Relaxed crystal structures

GeSi2N4 (P63/m), relaxed in r2SCAN:
{"group": "P6_3/m", "cell": {"a": 13.42, "c": 2.964}, "sites": [["Ge", "6h", 0.199, 0.2209, 0.25], ["Si", "6h", 0.5222, 0.8737, 0.25], ["Si", "6h", 0.8594, 0.543, 0.25], ["N", "6h", 0.2175, 0.0957, 0.25], ["N", "6h", 0.5447, 0.7557, 0.25], ["N", "6h", 0.8672, 0.4176, 0.25], ["N", "6h", 0.3445, 0.3451, 0.25]]}
